Relaxed structures from a DFT study of the intrinsic stacking fault on (111) in a random zinc-blende Al0.25In0.75As alloy

They can include metastable forms and reference structures, such as a clean host or a free molecule. Learned potentials proposed many of the starting structures, and made any amorphous part.

The alloy (18 Al, 72 As and 54 In atoms), relaxed in r2SCAN:
144
Lattice="12.7205 -7.3442 0 0 14.6884 0 2.1201 1.224 20.7961" pbc="T T T"
In 2.054 1.225 0.302
Al 12.73 -2.5 0.374
In 6.362 1.223 0.44
In 4.183 4.907 0.443
Al 12.685 4.965 0.406
In 2.069 8.578 0.436
Al 10.654 8.56 0.436
In 4.219 12.255 0.389
In 8.56 -2.524 0.456
In 10.608 1.232 0.483
In 8.516 4.933 0.475
In 6.42 8.565 0.499
As 12.755 -2.43 2.845
As 2.137 1.265 2.935
As 12.673 4.943 2.885
As 10.515 8.601 2.928
As 2.114 8.584 3.047
As 4.267 12.23 3.02
As 8.493 -2.621 3.088
As 6.481 1.264 3.077
As 10.463 1.282 3.123
As 8.365 4.824 3.112
As 4.345 4.994 3.088
As 6.487 8.465 3.15
In 12.694 -4.868 3.839
In 2.103 13.487 3.836
In 10.621 -1.262 3.884
In 6.405 -1.232 3.918
In 4.28 2.478 3.874
Al 8.452 2.485 3.932
In 12.69 2.492 3.898
In 2.113 6.119 3.943
Al 6.405 6.093 3.93
In 10.533 6.128 3.89
Al 8.506 9.722 3.866
In 4.29 9.754 3.941
As 8.49 9.764 6.347
As 8.504 2.554 6.426
As 6.454 6.023 6.422
As 12.727 -4.747 6.494
As 10.739 -1.284 6.531
As 6.363 -1.215 6.546
As 4.197 2.445 6.495
As 12.843 2.407 6.543
As 10.524 6.077 6.545
As 2.09 13.515 6.472
As 2.007 6.158 6.602
As 4.133 9.698 6.582
In 8.527 -2.478 7.325
In 10.624 1.228 7.338
Al 8.488 4.883 7.301
In 6.383 8.513 7.321
Al 12.732 -2.447 7.405
In 6.366 1.289 7.39
In 4.23 4.909 7.363
In 12.729 4.89 7.404
Al 2.1 8.518 7.367
In 10.625 8.602 7.374
In 4.192 12.228 7.404
In 2.07 1.265 7.466
As 8.528 4.894 9.797
As 2.119 8.494 9.848
As 12.694 -2.591 9.898
As 8.425 -2.432 9.956
As 10.576 1.215 9.976
As 6.2 1.325 10.033
As 4.241 4.754 10.002
As 12.866 4.977 10.035
As 6.401 8.562 9.962
As 10.755 8.66 10.022
As 4.108 12.325 10.046
As 2.093 1.244 10.136
In 12.751 2.453 10.799
In 2.094 6.031 10.82
In 6.385 6.065 10.804
In 10.639 6.146 10.795
In 4.216 9.789 10.795
Al 12.767 -4.867 10.878
In 10.593 -1.269 10.868
In 6.306 -1.167 10.868
Al 4.156 2.445 10.86
In 8.431 2.465 10.854
In 8.541 9.806 10.876
Al 2.125 13.54 10.866
As 4.093 2.532 13.34
As 2.142 13.489 13.329
As 12.714 -4.715 13.384
As 12.732 2.383 13.422
As 6.413 6.088 13.433
As 10.628 6.113 13.424
As 4.276 9.755 13.425
As 10.454 -1.28 13.526
As 6.427 -1.124 13.503
As 8.451 2.326 13.494
As 2.089 5.973 13.467
As 8.621 9.874 13.503
In 12.755 7.444 14.242
Al 10.641 -3.631 14.283
In 12.674 -0.088 14.312
Al 8.458 -0.007 14.322
In 4.223 0.083 14.323
Al 2.094 3.647 14.291
In 6.295 3.619 14.337
In 10.598 3.635 14.306
In 4.23 7.269 14.304
In 8.521 7.376 14.319
In 2.132 11.02 14.269
In 6.399 11.054 14.304
As 10.632 -3.651 16.756
As 8.317 0.086 16.804
As 2.233 3.58 16.815
As 12.693 -0.042 16.928
As 10.608 3.693 16.929
As 4.238 7.162 16.939
As 8.521 7.343 16.936
As 12.885 7.439 16.887
As 2.134 10.996 16.896
As 6.312 11.017 16.924
As 4.215 0.156 16.984
As 6.218 3.606 16.988
In 8.486 -2.417 17.695
Al 6.311 1.248 17.736
Al 4.194 4.826 17.745
In 12.801 -2.528 17.758
In 10.531 1.201 17.755
Al 2.145 1.273 17.776
In 8.412 4.86 17.765
In 12.757 4.954 17.787
In 2.13 8.514 17.791
In 6.341 8.531 17.775
In 10.682 8.601 17.766
In 4.206 12.329 17.793
As 6.356 1.244 20.211
As 4.13 4.949 20.235
As 8.503 -2.451 20.333
As 14.714 8.519 20.287
As 12.864 -2.562 20.417
As 10.614 1.184 20.379
As 8.482 4.928 20.382
As 12.826 4.953 20.423
As 2.093 8.423 20.424
As 6.371 8.61 20.392
As 10.745 8.655 20.408
As 4.092 12.321 20.423

The alloy (18 Al, 72 As and 54 In atoms), relaxed in r2SCAN:
144
Lattice="12.7205 -7.3442 0 0 14.6884 0 -2.1201 1.224 20.7951" pbc="T T T"
In 2.061 1.224 0.325
Al 10.638 -6.123 0.414
In 8.557 -2.525 0.428
In 4.221 -2.424 0.391
In 10.606 1.225 0.448
Al -0.004 4.85 0.4
In 4.187 4.896 0.409
Al -0.032 12.307 0.403
In 6.353 1.22 0.464
In 8.506 4.926 0.505
In 2.062 8.582 0.467
In 6.431 8.561 0.497
As 0.012 4.926 2.883
As 10.488 8.614 2.894
As -0.04 12.281 2.879
As 4.279 -2.439 3.02
As 2.158 1.265 2.964
As 4.365 4.98 3.042
As 8.5 -2.623 3.055
As 6.474 1.256 3.106
As 10.458 1.267 3.076
As 2.105 8.594 3.085
As 8.357 4.816 3.152
As 6.512 8.464 3.15
In -0.046 2.452 3.796
In 10.541 6.149 3.838
In 6.435 -1.251 3.934
In 2.102 -1.211 3.856
In 10.579 -1.247 3.922
In 4.292 2.5 3.929
Al 8.472 2.454 3.933
In 2.151 6.1 3.907
Al 6.381 6.099 3.941
Al 8.511 9.749 3.888
In -0.074 9.831 3.905
In 4.318 9.765 3.899
As 8.508 -4.768 6.385
As 8.602 2.386 6.421
As -0.04 2.455 6.435
As 6.269 6.065 6.438
As 2.107 -1.212 6.498
As 10.587 6.178 6.471
As 4.24 9.779 6.524
As 6.49 -1.286 6.569
As 10.511 -1.188 6.587
As 4.264 2.546 6.572
As 2.207 6.019 6.55
As -0.12 9.718 6.555
Al 10.572 1.182 7.333
Al 4.267 4.893 7.348
In 8.479 4.876 7.324
In 6.427 8.576 7.348
In 10.561 -6.066 7.441
Al 8.506 -2.471 7.36
In 4.263 -2.436 7.371
In 6.42 1.227 7.364
In 2.091 1.274 7.394
In -0.023 4.887 7.394
In 2.1 8.523 7.37
In -0.042 12.233 7.41
As 10.591 1.152 9.821
As 4.304 4.912 9.833
As 8.458 -2.606 9.865
As 4.177 -2.408 9.992
As 6.357 1.218 9.995
As 1.947 1.325 10.038
As -0.006 4.744 10.025
As 8.624 4.972 9.973
As 2.14 8.569 10.003
As 6.532 8.653 10.002
As -0.129 12.326 10.049
As 10.573 -6.099 10.116
In 10.563 -1.312 10.807
In 4.193 2.464 10.843
In 8.524 2.468 10.8
In 2.139 6.065 10.815
In 6.425 6.149 10.806
Al 10.596 6.192 10.836
In -0.048 9.792 10.81
Al 8.533 -4.869 10.87
In 6.371 -1.272 10.867
In 2.053 -1.156 10.897
Al -0.093 2.438 10.874
In 4.31 9.806 10.853
As 10.616 6.144 13.308
As 8.475 -4.713 13.377
As 8.498 2.391 13.42
As -0.152 2.527 13.35
As 2.168 6.084 13.442
As 6.396 6.117 13.431
As 0.023 9.756 13.437
As 10.565 -1.367 13.458
As 6.218 -1.28 13.525
As 2.179 -1.125 13.524
As 4.207 2.324 13.487
As 4.387 9.871 13.487
In 8.522 7.45 14.243
Al 10.572 -3.693 14.288
Al 6.402 -3.632 14.28
In 8.434 -0.081 14.311
Al 4.218 -0.007 14.32
In -0.03 0.078 14.329
In 2.054 3.614 14.343
In 6.356 3.634 14.296
In 10.608 3.687 14.282
In -0.014 7.266 14.307
In 4.28 7.378 14.314
In 2.162 11.043 14.296
As 10.717 -3.763 16.812
As 6.396 -3.653 16.753
As 4.079 0.085 16.8
As 8.457 -0.033 16.927
As 6.376 3.693 16.918
As 10.617 3.657 16.908
As 0.005 7.16 16.943
As 4.279 7.341 16.933
As 8.655 7.443 16.887
As 2.077 11.014 16.917
As -0.025 0.154 16.99
As 1.979 3.607 16.994
In 8.566 -2.522 17.747
In 4.248 -2.419 17.689
Al 2.073 1.249 17.734
In 6.288 1.204 17.748
Al 10.631 -6.067 17.785
In 10.619 1.169 17.791
Al -0.05 4.825 17.754
In 4.182 4.855 17.758
In 8.516 4.96 17.792
In 2.104 8.535 17.786
In 6.442 8.595 17.756
In -0.025 12.326 17.798
As 2.114 1.249 20.209
As -0.126 4.947 20.247
As 4.255 -2.455 20.327
As 10.476 8.525 20.298
As 8.623 -2.557 20.403
As 10.58 1.077 20.423
As 6.358 1.187 20.371
As 4.249 4.916 20.375
As 8.577 4.958 20.429
As 2.125 8.616 20.406
As 6.5 8.639 20.396
As -0.144 12.319 20.428

The alloy (18 Al, 72 As and 54 In atoms), relaxed in r2SCAN:
144
Lattice="12.7205 -7.3442 0 0 14.6884 0 0 -2.4481 20.7949" pbc="T T T"
In 2.051 1.229 0.344
Al 10.651 -6.127 0.415
In 4.221 -2.427 0.38
In 6.356 1.217 0.423
Al 0 4.832 0.384
In 4.181 4.888 0.442
Al 12.684 4.966 0.377
In 8.551 -2.532 0.475
In 10.598 1.224 0.471
In 8.52 4.922 0.502
In 2.069 8.574 0.455
In 6.429 8.566 0.491
As 12.669 4.958 2.844
As 10.513 -6.075 2.897
As 0.022 4.892 2.858
As 4.277 -2.436 3.008
As 2.138 1.276 2.99
As 8.49 -2.625 3.114
As 6.478 1.258 3.053
As 10.451 1.277 3.108
As 8.375 4.819 3.149
As 4.348 4.971 3.083
As 6.502 8.478 3.14
As 2.11 8.589 3.072
In 2.094 -1.218 3.826
Al 8.527 -4.974 3.89
In 12.665 -4.885 3.888
In 10.619 -1.257 3.892
In 6.409 -1.22 3.943
In 4.309 2.465 3.93
Al 8.438 2.458 3.941
In 12.664 2.518 3.853
In 2.114 6.102 3.915
Al 6.394 6.106 3.901
In 10.551 6.156 3.866
In 4.306 9.777 3.909
As 8.622 -4.97 6.389
As 8.389 2.398 6.441
As 6.345 6.105 6.374
As 10.743 -1.287 6.539
As 2.078 -1.223 6.459
As 12.695 2.524 6.485
As 10.619 6.268 6.511
As 4.242 9.81 6.54
As 12.612 -4.851 6.563
As 6.399 -1.125 6.58
As 4.335 2.349 6.569
As 1.995 6.017 6.56
In 8.538 -2.491 7.337
In 8.499 4.915 7.338
In 6.421 8.564 7.307
Al 10.603 -6.104 7.363
Al 12.706 -2.509 7.379
In 4.222 -2.387 7.411
In 2.084 1.224 7.378
Al 6.396 1.222 7.357
In 10.595 1.223 7.353
In 4.241 4.863 7.356
In 2.072 8.551 7.387
In 12.688 4.953 7.484
As 6.426 1.235 9.841
As 10.568 -6.253 9.867
As 0.006 4.816 9.856
As 6.318 8.598 9.941
As 8.472 -2.477 9.975
As 2.11 1.075 10.015
As 10.741 1.304 9.997
As 4.275 4.905 9.99
As 8.635 4.981 9.994
As 1.99 8.651 10.033
As 4.069 -2.347 10.051
As 12.694 4.918 10.147
In 12.685 -4.99 10.823
In 6.321 -1.217 10.841
In 10.636 -1.215 10.787
In 4.258 2.397 10.803
In 8.54 2.482 10.816
In 2.089 6.124 10.813
Al 0 9.86 10.848
In 8.481 -4.947 10.884
Al 2.03 -1.228 10.882
In 6.432 6.143 10.861
Al 10.64 6.156 10.855
In 4.188 9.844 10.864
As 0.019 9.811 13.316
As 10.612 -1.284 13.412
As 1.971 -1.142 13.356
As 4.288 2.415 13.434
As 8.516 2.446 13.439
As 2.15 6.083 13.439
As 10.592 6.305 13.368
As 8.335 -4.954 13.536
As 12.686 -5.042 13.469
As 6.332 -1.35 13.486
As 6.506 6.204 13.492
As 4.307 9.885 13.5
In 10.644 3.781 14.24
Al 12.689 -7.368 14.29
In 10.555 -3.752 14.31
Al 6.334 -3.679 14.321
In 4.179 -0.054 14.338
In 8.476 -0.04 14.302
In 2.108 3.595 14.311
In 6.398 3.708 14.313
In 0.006 7.35 14.277
In 4.283 7.376 14.305
Al 8.523 7.382 14.284
In 2.101 11.091 14.316
As 6.194 -3.581 16.802
As 0.111 -0.085 16.813
As 8.514 7.364 16.755
As 10.577 -3.704 16.926
As 8.488 0.021 16.924
As 2.12 3.492 16.947
As 6.4 3.677 16.931
As 10.772 3.774 16.885
As 0.015 7.326 16.903
As 4.198 7.345 16.925
As 4.101 -0.06 16.989
As 2.095 11.171 16.977
Al 4.185 -2.419 17.733
Al 2.073 1.153 17.748
In 6.37 8.604 17.69
In 10.679 -6.192 17.753
In 8.41 -2.473 17.751
In 6.298 1.194 17.763
In 10.633 1.286 17.78
In 0.013 4.843 17.802
In 4.223 4.861 17.788
In 8.564 4.925 17.763
In 2.092 8.656 17.792
Al 0.032 12.297 17.773
As 4.221 -2.423 20.208
As 2.002 1.269 20.24
As 12.601 4.854 20.282
As 6.381 8.564 20.327
As 10.733 -6.232 20.41
As 12.694 -2.601 20.437
As 8.486 -2.502 20.375
As 6.369 1.254 20.38
As 10.7 1.276 20.416
As 4.251 4.929 20.408
As 8.625 4.967 20.405
As 1.976 8.642 20.422

The alloy (18 Al, 72 As and 54 In atoms), relaxed in r2SCAN:
144
Lattice="12.7205 -7.3442 0 0 14.6884 0 -2.1201 1.224 20.7931" pbc="T T T"
In 2.058 1.228 0.343
Al 10.649 -6.127 0.408
In 4.218 -2.427 0.37
In 6.353 1.222 0.436
Al 0 4.843 0.38
In 4.184 4.905 0.445
In 2.069 8.586 0.449
Al -0.03 12.298 0.402
In 8.565 -2.53 0.451
In 10.596 1.223 0.498
In 8.508 4.925 0.486
In 6.438 8.561 0.513
As 0.012 4.914 2.853
As 10.504 8.608 2.888
As -0.042 12.267 2.878
As 4.26 -2.438 2.996
As 2.142 1.274 2.987
As 8.504 -2.622 3.084
As 6.459 1.266 3.072
As 10.436 1.269 3.138
As 8.356 4.823 3.128
As 4.347 5.001 3.087
As 2.114 8.608 3.064
As 6.516 8.47 3.17
In -0.056 2.466 3.828
In 10.541 6.138 3.823
In 2.091 13.477 3.848
In 10.608 -1.265 3.928
In 6.413 -1.239 3.883
In 4.29 2.503 3.921
Al 8.426 2.477 3.939
In 2.109 6.125 3.899
Al 6.399 6.1 3.945
Al 8.532 9.736 3.886
In -0.063 9.818 3.908
In 4.321 9.777 3.897
As 8.653 -4.862 6.372
As 8.355 2.494 6.424
As 6.38 6.014 6.432
As 10.622 6.114 6.447
As 6.389 -1.24 6.497
As -0.106 2.517 6.474
As 1.989 6.176 6.534
As 4.288 9.794 6.518
As 2.088 13.477 6.482
As 10.71 -1.312 6.583
As 4.297 2.544 6.555
As -0.038 9.658 6.55
In 4.253 0.021 7.34
In 8.526 0.007 7.348
Al 6.355 3.684 7.314
In 4.239 7.299 7.327
In 6.482 -3.711 7.357
Al 10.616 -3.688 7.358
In -0.031 0.054 7.407
In 2.062 3.69 7.399
In 10.551 3.659 7.354
Al -0.033 7.31 7.362
In 8.503 7.364 7.362
In 2.104 10.992 7.382
As 6.328 3.687 9.803
As -0.036 7.345 9.84
As 10.587 -3.817 9.87
As 6.557 -3.759 10.001
As 4.244 -0.034 9.962
As 8.501 0.005 9.988
As 1.95 3.562 10.038
As 10.595 3.866 9.993
As 4.247 7.315 9.961
As 8.599 7.443 10.036
As 2.153 11.041 10.013
As -0.11 0.081 10.06
In 10.616 -1.331 10.806
Al -0.112 2.436 10.824
In 4.215 2.438 10.836
In 8.475 2.508 10.795
In 2.075 6.087 10.81
In 6.432 6.131 10.803
Al 10.602 6.205 10.824
In -0.027 9.805 10.809
In 4.325 9.793 10.847
Al 8.57 -4.892 10.86
In 6.371 -1.268 10.89
In 2.072 -1.166 10.89
As -0.164 2.531 13.317
As 10.624 6.139 13.305
As 8.496 -4.727 13.379
As 8.465 2.401 13.421
As 2.146 6.107 13.443
As 6.409 6.11 13.437
As 0.028 9.752 13.443
As 10.587 -1.384 13.464
As 6.207 -1.282 13.544
As 2.181 -1.121 13.525
As 4.215 2.323 13.49
As 4.39 9.875 13.485
Al 10.58 -3.703 14.301
Al 6.412 -3.641 14.271
In 8.442 -0.084 14.282
Al 4.215 -0.003 14.335
In -0.029 0.086 14.316
In 2.047 3.621 14.309
In 6.343 3.64 14.334
In 10.598 3.678 14.265
In -0.022 7.275 14.343
In 4.283 7.377 14.296
In 8.534 7.439 14.256
In 2.163 11.047 14.301
As 6.397 -3.656 16.745
As 10.718 -3.765 16.821
As 4.076 0.088 16.814
As 8.46 -0.034 16.906
As 6.365 3.695 16.949
As 10.611 3.654 16.894
As 4.278 7.344 16.917
As 8.654 7.439 16.9
As 2.08 11.016 16.921
As -0.027 0.159 16.977
As 1.973 3.609 16.968
As -0.003 7.168 16.971
In 8.562 -2.521 17.74
In 4.253 -2.42 17.693
Al 2.066 1.256 17.729
Al 10.634 -6.07 17.788
In 6.296 1.196 17.753
In 10.604 1.176 17.805
Al -0.045 4.824 17.755
In 4.163 4.864 17.759
In 8.518 4.954 17.798
In 2.11 8.536 17.788
In 6.439 8.595 17.754
In -0.031 12.328 17.777
As 2.106 1.252 20.203
As -0.113 4.945 20.248
As 4.265 -2.457 20.333
As 10.485 8.518 20.3
As 8.623 -2.56 20.395
As 10.571 1.082 20.438
As 6.368 1.179 20.378
As 4.238 4.927 20.374
As 8.582 4.945 20.435
As 2.137 8.615 20.408
As 6.504 8.641 20.394
As -0.146 12.318 20.405

The alloy (18 Al, 72 As and 54 In atoms), relaxed in r2SCAN:
144
Lattice="12.7205 -7.3442 0 0 14.6884 0 0 -2.4481 20.7952" pbc="T T T"
In 2.057 1.233 0.342
Al 10.649 -6.124 0.415
Al 12.718 -2.501 0.387
In 4.217 -2.426 0.361
In 6.351 1.229 0.438
In 4.181 4.904 0.446
Al 12.691 4.956 0.384
In 2.065 8.588 0.439
In 8.563 -2.523 0.466
In 10.594 1.227 0.489
In 8.505 4.93 0.479
In 6.435 8.565 0.519
As 10.505 -6.084 2.897
As 0.014 4.905 2.863
As 12.688 4.922 2.856
As 4.271 -2.446 2.985
As 2.147 1.271 2.988
As 8.508 -2.617 3.102
As 6.469 1.269 3.073
As 10.441 1.273 3.13
As 8.352 4.824 3.119
As 4.341 4.99 3.091
As 2.108 8.605 3.05
As 6.51 8.472 3.179
In 12.669 -4.889 3.844
In 2.104 -1.221 3.827
In 10.546 6.124 3.804
Al 8.531 -4.954 3.896
In 10.619 -1.254 3.935
In 6.408 -1.231 3.887
In 4.298 2.489 3.934
Al 8.437 2.484 3.939
In 12.66 2.482 3.893
In 2.107 6.131 3.901
Al 6.391 6.097 3.938
In 4.304 9.773 3.897
As 8.649 -4.864 6.383
As 8.376 2.512 6.426
As 6.368 6.009 6.422
As 10.631 6.091 6.425
As 12.62 -4.839 6.494
As 2.1 -1.224 6.457
As 6.372 -1.218 6.502
As 12.687 2.334 6.532
As 1.986 6.2 6.537
As 4.251 9.798 6.517
As 10.725 -1.284 6.594
As 4.311 2.524 6.569
In 6.452 -3.705 7.308
Al 10.621 -3.667 7.342
In 8.521 0.022 7.331
Al 6.369 3.682 7.314
In 4.243 7.307 7.339
In 8.511 7.332 7.321
In 12.701 -7.328 7.382
In 4.226 0.006 7.4
Al 12.7 0.014 7.385
In 2.079 3.706 7.365
In 10.575 3.658 7.398
In 2.081 11.007 7.424
As 10.601 -3.693 9.835
As 6.371 3.662 9.802
As 6.382 -3.712 9.937
As 0.001 7.539 9.873
As 12.71 -7.481 10.026
As 4.073 -0.108 10.04
As 8.445 0.023 9.965
As 2.076 3.667 9.992
As 8.654 7.267 9.974
As 4.279 7.354 9.977
As 10.715 3.77 10.059
As 2.011 11.094 10.076
In 10.633 -1.205 10.747
In 4.246 2.421 10.8
In 8.522 2.504 10.813
In 6.44 6.104 10.821
In 2.085 6.167 10.807
Al -0.001 9.855 10.811
In 12.683 -4.978 10.852
In 8.5 -4.937 10.879
In 6.313 -1.257 10.863
Al 2.028 -1.243 10.868
Al 10.66 6.122 10.877
In 4.208 9.835 10.859
As 0.019 9.797 13.296
As 10.61 -1.291 13.385
As 1.966 -1.146 13.35
As 4.29 2.433 13.439
As 8.512 2.454 13.445
As 2.148 6.101 13.441
As 10.602 6.285 13.391
As 8.336 -4.953 13.536
As 12.689 -5.044 13.499
As 6.327 -1.363 13.509
As 6.509 6.191 13.465
As 4.309 9.89 13.502
Al 12.692 -7.376 14.304
Al 6.336 -3.688 14.338
In 10.552 -3.75 14.316
In 4.174 -0.047 14.328
In 8.479 -0.041 14.287
In 12.714 0 14.276
In 2.109 3.611 14.315
In 6.399 3.713 14.331
In 10.651 3.761 14.254
In 4.293 7.376 14.293
Al 8.524 7.373 14.268
In 2.094 11.084 14.311
As 8.512 7.361 16.743
As 6.195 -3.593 16.816
As 0.115 -0.093 16.825
As 10.57 -3.705 16.931
As 8.489 0.019 16.914
As 6.4 3.675 16.943
As 10.777 3.762 16.898
As 0.007 7.321 16.9
As 4.207 7.34 16.915
As 4.095 -0.062 16.981
As 2.122 3.495 16.953
As 2.094 11.169 16.973
In 10.678 -6.197 17.747
Al 4.185 -2.42 17.729
In 6.374 8.593 17.703
In 8.406 -2.468 17.758
Al 2.073 1.156 17.755
In 6.294 1.185 17.754
In 10.631 1.277 17.794
In 0.009 4.841 17.803
In 4.225 4.863 17.796
In 8.567 4.928 17.759
In 2.093 8.651 17.769
Al 0.034 12.289 17.786
As 4.225 -2.415 20.204
As 2.003 1.278 20.249
As 12.603 4.851 20.298
As 6.388 8.562 20.341
As 10.738 -6.229 20.404
As 12.688 -2.591 20.437
As 8.481 -2.488 20.382
As 6.356 1.258 20.37
As 10.697 1.277 20.429
As 4.255 4.944 20.415
As 8.623 4.977 20.4
As 1.975 8.647 20.395

The alloy (18 Al, 72 As and 54 In atoms), relaxed in r2SCAN:
144
Lattice="12.7205 -7.3442 0 0 14.6884 0 2.1201 1.224 20.7935" pbc="T T T"
In 2.057 1.227 0.33
Al 12.716 -2.502 0.377
In 6.349 1.223 0.426
In 4.179 4.903 0.433
Al 12.689 4.953 0.401
In 2.064 8.584 0.443
Al 10.645 8.56 0.418
In 4.215 12.257 0.37
In 8.56 -2.527 0.462
In 10.594 1.226 0.497
In 8.509 4.93 0.493
In 6.436 8.561 0.531
As 12.736 -2.433 2.848
As 12.69 4.921 2.879
As 10.505 8.607 2.902
As 2.15 1.272 2.971
As 4.268 12.242 2.994
As 8.501 -2.614 3.097
As 6.464 1.266 3.057
As 10.441 1.276 3.139
As 8.368 4.832 3.135
As 4.345 4.993 3.074
As 2.117 8.603 3.057
As 6.52 8.468 3.192
In 12.675 -4.882 3.819
In 10.562 6.137 3.845
In 2.107 13.479 3.838
In 10.615 -1.259 3.92
In 6.402 -1.228 3.894
In 4.296 2.494 3.907
Al 8.421 2.483 3.928
In 12.668 2.471 3.911
In 2.111 6.121 3.892
Al 6.391 6.086 3.943
Al 8.537 9.745 3.908
In 4.316 9.771 3.905
As 8.332 2.497 6.41
As 6.353 5.98 6.428
As 8.659 9.841 6.398
As 12.632 -4.831 6.463
As 6.361 -1.218 6.51
As 4.292 2.526 6.537
As 10.648 6.108 6.474
As 1.984 6.169 6.527
As 4.269 9.787 6.526
As 2.109 13.484 6.469
As 10.718 -1.302 6.573
As 12.694 2.31 6.555
In 8.527 0.011 7.31
In 10.539 3.628 7.331
Al 6.328 3.654 7.343
In 4.227 7.288 7.329
In 8.48 7.339 7.294
In 6.458 10.992 7.341
Al 10.657 -3.673 7.353
In 4.233 0.038 7.418
Al 12.696 -0.037 7.376
In 2.078 3.685 7.391
In 12.731 7.405 7.42
In 2.098 11.016 7.396
As 10.774 -3.757 9.856
As 8.491 -0.012 9.937
As 12.73 -0.009 9.861
As 6.199 3.57 9.854
As 8.47 7.337 9.934
As 2.103 3.533 10.03
As 10.545 3.685 9.964
As 4.209 7.333 9.964
As 6.411 11.034 9.978
As 2.12 11.211 10.03
As 4.131 0.077 10.07
As 12.842 7.447 10.078
In 10.614 -1.278 10.833
Al 4.174 2.442 10.812
In 12.724 2.466 10.791
In 2.096 6.041 10.845
In 6.34 6.05 10.804
In 10.651 6.166 10.82
In 4.235 9.821 10.826
In 8.577 9.81 10.833
Al 12.763 -4.883 10.863
In 6.328 -1.173 10.857
In 8.397 2.442 10.853
Al 2.126 13.552 10.858
As 4.103 2.539 13.309
As 2.143 13.488 13.332
As 12.714 -4.72 13.379
As 12.719 2.382 13.42
As 6.401 6.085 13.439
As 10.452 -1.286 13.502
As 6.426 -1.125 13.5
As 8.433 2.317 13.499
As 2.092 5.978 13.492
As 10.646 6.12 13.452
As 4.282 9.764 13.457
As 8.639 9.876 13.473
Al 10.647 -3.632 14.276
In 12.664 -0.088 14.31
Al 8.457 -0.015 14.319
In 4.226 0.091 14.31
Al 2.1 3.643 14.277
In 6.289 3.62 14.348
In 10.585 3.632 14.302
In 4.232 7.275 14.326
In 8.521 7.381 14.301
In 12.768 7.449 14.266
In 2.121 11.019 14.273
In 6.42 11.053 14.302
As 10.635 -3.65 16.749
As 8.321 0.082 16.803
As 2.239 3.576 16.806
As 12.692 -0.038 16.925
As 10.607 3.692 16.926
As 8.517 7.351 16.922
As 12.893 7.442 16.908
As 2.13 10.997 16.899
As 6.328 11.019 16.922
As 4.217 0.16 16.972
As 6.218 3.61 16.994
As 4.243 7.168 16.96
In 12.806 -2.528 17.744
In 8.495 -2.417 17.705
Al 6.311 1.249 17.727
In 10.53 1.2 17.756
Al 2.155 1.276 17.786
Al 4.191 4.825 17.75
In 8.416 4.868 17.757
In 12.753 4.952 17.796
In 2.126 8.517 17.799
In 6.349 8.539 17.793
In 10.678 8.601 17.759
In 4.212 12.329 17.772
As 6.345 1.246 20.199
As 4.119 4.945 20.241
As 8.503 -2.46 20.343
As 14.72 8.518 20.299
As 12.857 -2.562 20.402
As 10.604 1.179 20.38
As 8.48 4.93 20.373
As 12.817 4.947 20.434
As 2.085 8.425 20.433
As 6.376 8.617 20.413
As 10.739 8.645 20.4
As 4.091 12.317 20.401
